Relaxed surfaces of BaAu2O2 (I41/amd)

Miller indices refer to the conventional cell with roughly a = 5.8 Å, c = 10.7 Å. A slab's termination, or an adsorbate's site, needn't be the most stable one. Unless it was free, the lattice is the bulk crystal's, which may come from another functional.

A (103) slab (32 Au, 16 Ba and 32 O atoms), relaxed in r2SCAN:
80
Lattice="10.8808 0 0 3.3176 11.5493 0 0 0 27.9918" pbc="T T F"
O 3.178 5.182 8.512
O 6.832 5.947 8.536
O 4.389 0.19 8.69
Au 4.28 3.513 8.868
Au 1.353 4.475 8.858
Ba 11.359 7.902 9.112
Ba 9.074 1.73 9.151
O 10.398 3.804 9.177
O 12.056 10.466 9.15
Ba 4.717 6.993 9.38
Au 8.077 7.151 9.498
Au 3.117 10.036 9.511
Au 5.627 1.405 9.634
Au 6.945 4.275 9.614
Au 8.511 10.118 9.552
Ba 2.212 0.697 9.858
O 5.025 9.662 9.922
O 9.293 8.466 10.433
O 6.977 2.522 10.682
Au 9.845 4.661 10.93
Au 11.4 10.79 11.053
O 10.551 1.564 11.375
O 12.152 7.359 11.426
O 5.322 6.303 11.952
O 3.497 0.455 12.116
Ba 6.076 9.205 12.149
Ba 4.515 3.589 12.161
Au 7.275 5.83 12.337
Au 0.919 2.775 12.443
Au 1.74 5.668 12.426
Au 5.451 0.033 12.502
Au 2.525 8.558 12.469
Au 3.344 11.454 12.482
O 9.202 5.371 12.761
Ba 8.26 2.292 12.947
Ba 9.903 8.081 12.883
O 10.708 11.162 12.924
O 2.158 3.992 13.517
O 3.728 9.781 13.562
Au 4.795 6.487 13.923
Au 2.965 0.66 14.069
O 7.35 8.916 14.43
O 5.603 3.156 14.475
Ba 10.381 4.856 15.045
O 11.251 7.535 15.068
Ba 12.056 10.616 15.109
O 9.439 1.776 15.231
Au 6.841 4.372 15.549
Au 2.309 7.115 15.49
Au 7.734 7.243 15.51
Au 8.553 10.138 15.522
Au 6.02 1.479 15.566
Au 0.485 1.318 15.655
Ba 3.245 3.559 15.83
Ba 5.002 9.492 15.842
O 4.263 6.692 15.876
O 2.439 0.844 16.039
O 8.09 5.584 16.617
O 9.807 11.338 16.566
Au 10.558 7.907 16.939
Au 8.796 2.486 17.062
O 11.664 4.625 17.309
O 12.666 10.23 17.558
Ba 5.548 6.451 18.133
O 6.053 9.035 18.069
Au 11.696 2.873 18.378
Au 2.134 5.743 18.358
Au 2.567 8.579 18.44
Au 7.961 8.661 18.481
Au 13.882 11.546 18.494
Ba 3.043 0.154 18.612
O 8.243 3.344 18.814
Ba 9.567 5.418 18.841
O 9.902 8.231 18.842
Ba 10.6 10.795 18.88
Au 6.408 2.672 19.133
Au 3.48 3.635 19.123
O 3.372 6.958 19.302
O 0.928 1.201 19.456
O 4.582 1.965 19.48

A (103) slab (16 Au, 8 Ba and 16 O atoms), relaxed in r2SCAN with the first 17 atoms held:
40
Lattice="6.0082 0 0 -3.0041 10.4579 0 0 0 27.647" pbc="T T F"
O 4.506 3.343 12.055
Ba 1.502 3.364 12.091
Au 0 0.103 12.472
Au 3.004 0.103 12.472
Au -1.502 5.331 12.472
O -1.502 7.32 12.889
Ba 1.502 7.299 12.853
O 1.502 0.797 13.651
Au 4.506 2.743 13.996
O 1.502 4.689 14.341
Ba -1.502 8.644 15.139
O 1.502 8.623 15.103
Au 4.506 0.154 15.52
Au 0 5.383 15.52
Au 3.004 5.383 15.52
Ba 1.502 2.121 15.901
O 4.506 2.142 15.937
Au 1.502 3.557 8.719
O 4.506 4.426 8.738
O -1.502 8.512 8.956
Ba 1.502 8.611 9.044
Au 1.502 0.004 9.317
Au -0.058 5.555 9.524
Au 3.062 5.555 9.524
O 1.502 1.883 9.932
Ba 4.506 2.099 9.882
O 1.502 6.557 10.38
Au -1.502 7.941 10.926
O 1.502 9.905 11.232
O -1.502 6.125 16.675
Au 1.502 7.895 17.028
O -1.502 9.557 17.49
O 1.502 3.33 17.979
Ba 4.506 3.287 18.264
Au -0.013 0.081 18.43
Au 3.017 0.081 18.43
Au 1.502 5.228 18.514
O 1.502 7.208 18.925
Ba -1.502 7.445 18.877
O 4.506 1.062 19.32

A (100) slab (32 Au, 16 Ba and 32 O atoms), relaxed in r2SCAN:
80
Lattice="10.6105 0 0 0 12.0164 0 0 0 27.8164" pbc="T T F"
Au 2.103 4.272 8.639
Au 8.508 7.744 8.639
O 4.056 4.806 9.274
Au 0 6.008 9.319
O 6.555 7.211 9.274
O 6.392 1.483 9.354
Au 10.534 2.99 9.409
Ba 6.617 4.37 9.438
Ba 3.994 7.647 9.438
Au 0.076 9.026 9.409
O 4.219 10.533 9.354
Ba 3.861 1.204 9.467
O 9.224 4.528 9.454
O 1.386 7.489 9.454
Ba 6.75 10.812 9.467
Au 0 0 9.629
O 1.293 1.533 9.684
O 9.318 10.483 9.684
Au 7.919 1.625 10.665
Au 2.691 10.392 10.665
Au 3.004 4.65 11.12
Au 7.607 7.366 11.12
O 9.308 1.785 12.174
O 1.303 10.231 12.174
Au 5.305 0 12.402
O 3.894 1.457 12.367
Au 5.261 2.966 12.379
O 6.645 4.465 12.411
Ba 9.295 4.592 12.383
Au 5.305 6.008 12.435
Ba 1.315 7.424 12.383
O 3.965 7.552 12.411
Au 5.35 9.051 12.379
O 6.717 10.559 12.367
Ba 1.289 1.645 12.468
O 1.443 4.556 12.507
O 9.167 7.46 12.507
Ba 9.322 10.372 12.468
Au 8.018 1.576 13.719
Au 2.593 10.44 13.719
Au 2.713 4.432 14.097
Au 7.898 7.584 14.097
O 6.749 1.452 15.309
Ba 6.594 4.363 15.348
Ba 4.016 7.653 15.348
O 3.862 10.564 15.309
Au 0 0 15.381
Ba 3.99 1.416 15.434
O 1.34 1.544 15.406
Au 10.566 3.043 15.437
O 9.199 4.551 15.449
Au 0 6.008 15.415
O 1.412 7.465 15.449
Au 0.044 8.974 15.437
O 9.271 10.473 15.406
Ba 6.621 10.6 15.434
O 4.003 4.223 15.643
O 6.608 7.793 15.643
Au 8.309 1.358 16.696
Au 2.301 10.658 16.696
Au 2.614 4.384 17.151
Au 7.997 7.633 17.151
O 6.598 4.475 18.133
O 4.012 7.541 18.133
Au 5.305 6.008 18.188
Ba 9.166 4.804 18.349
Ba 1.445 7.212 18.349
O 3.919 1.48 18.363
Ba 1.312 1.639 18.379
Au 5.229 3.018 18.408
Au 5.381 8.998 18.408
Ba 9.299 10.378 18.379
O 6.692 10.536 18.363
Au 5.305 0 18.498
O 9.361 1.202 18.542
O 1.087 4.525 18.463
O 9.524 7.491 18.463
O 1.249 10.814 18.542
Au 7.408 1.736 19.177
Au 3.203 10.28 19.177

A (001) slab (24 Au, 12 Ba and 24 O atoms), relaxed in r2SCAN:
60
Lattice="8.4968 0 0 0 8.4968 0 0 0 31.7999" pbc="T T F"
Ba 3.186 7.435 7.935
O 1.405 0.725 8.047
O 4.967 5.647 8.047
Au 2.291 1.965 9.341
Au 4.081 4.408 9.341
Au 6.211 6.538 9.335
Au 0.161 8.332 9.335
O 3.186 7.435 10.458
Ba 5.521 1.274 10.605
Ba 0.852 5.099 10.605
O 3.186 3.186 10.698
O 7.435 3.186 10.738
O 7.435 7.435 10.686
Au 4.22 6.398 11.873
Au 2.153 8.471 11.873
Au 0.031 2.096 12.046
Au 6.342 4.277 12.046
O 5.323 1.072 13.143
O 1.049 5.301 13.143
O 1.14 0.991 13.325
Ba 3.186 3.186 13.274
O 5.233 5.381 13.325
Ba 7.435 7.435 13.261
Au 4.253 0.002 14.515
Au 6.375 2.124 14.54
Au 8.495 4.249 14.54
Au 2.12 6.371 14.515
Ba 1.073 1.062 15.9
O 3.186 3.186 15.921
O 7.435 3.186 15.911
Ba 5.299 5.311 15.9
O 3.186 7.435 15.879
O 7.435 7.435 15.889
Au 6.375 0 17.26
Au 4.253 2.122 17.285
Au 2.12 4.25 17.285
Au 8.495 6.373 17.26
O 1.14 1.133 18.475
Ba 7.435 3.186 18.539
O 5.233 5.24 18.475
Ba 3.186 7.435 18.526
O 5.323 1.053 18.657
O 1.049 5.32 18.657
Au 0.031 0.028 19.754
Au 6.342 6.344 19.754
Au 2.153 2.15 19.927
Au 4.22 4.223 19.927
O 7.435 3.186 21.114
O 3.186 7.435 21.102
O 7.435 7.435 21.062
Ba 5.521 0.85 21.195
Ba 0.852 5.522 21.195
O 3.186 3.186 21.342
Au 2.291 0.159 22.458
Au 0.161 2.289 22.465
Au 6.211 4.083 22.465
Au 4.081 6.214 22.458
O 1.405 1.399 23.753
O 4.967 4.974 23.753
Ba 3.186 3.186 23.865

A (101) slab (24 Au, 12 Ba and 24 O atoms), relaxed in r2SCAN with the first 30 atoms held:
60
Lattice="6.7967 0 0 -1.4855 10.7789 0 0 0 31.4846" pbc="T T F"
Ba 1.114 1.126 12.475
O 2.475 3.804 12.495
Ba 3.77 6.515 12.475
O 5.13 9.193 12.495
Au 0.743 4.657 13.128
Au 3.398 10.047 13.128
O 3.152 0.121 13.761
Ba 4.512 2.8 13.782
O 5.807 5.511 13.761
Ba 0.371 8.189 13.782
O -0.246 1.796 15.068
O 2.409 7.185 15.068
Au 1.486 2.617 15.742
Au -0.585 5.312 15.742
Au 2.813 5.312 15.742
Au 4.141 8.006 15.742
Au -1.328 10.701 15.742
Au 2.071 10.701 15.742
O 3.218 3.438 16.417
O -0.924 8.827 16.417
Ba 5.255 2.434 17.703
O -0.181 5.113 17.724
Ba 1.114 7.823 17.703
O 2.475 10.502 17.724
Au 2.228 0.577 18.356
Au 4.884 5.966 18.356
O 0.496 1.43 18.989
Ba 1.857 4.108 19.01
O 3.152 6.819 18.989
Ba 4.512 9.498 19.01
O 4.806 8.766 8.41
Ba 1.596 1.684 8.499
O 2.631 3.93 8.462
Ba 3.675 6.317 8.537
Au 0.02 8.914 8.667
O 2.866 0.511 10.428
Au 4.763 1.218 10.448
O -0.152 1.955 10.366
Au 1.905 9.339 10.395
Au 2.582 3.898 10.466
Au 5.968 3.878 10.472
O 5.311 5.796 10.492
Au 0.38 6.588 10.526
O 2.265 7.347 10.502
Au 4.816 9.114 10.458
Au 0.389 1.336 21.018
Au 3.799 1.356 21.013
Au 5.005 4.016 21.036
Au 3.466 6.899 21.026
O -0.78 8.666 20.982
Au 1.105 9.425 20.959
O 2.972 10.217 20.993
O 3.123 3.279 21.119
O 0.105 4.723 21.056
Au -0.42 6.674 21.089
Au 1.466 7.099 22.818
Ba 4.607 9.696 22.948
O 0.34 1.304 23.022
Ba 1.375 3.55 22.986
O 3.476 7.246 23.075
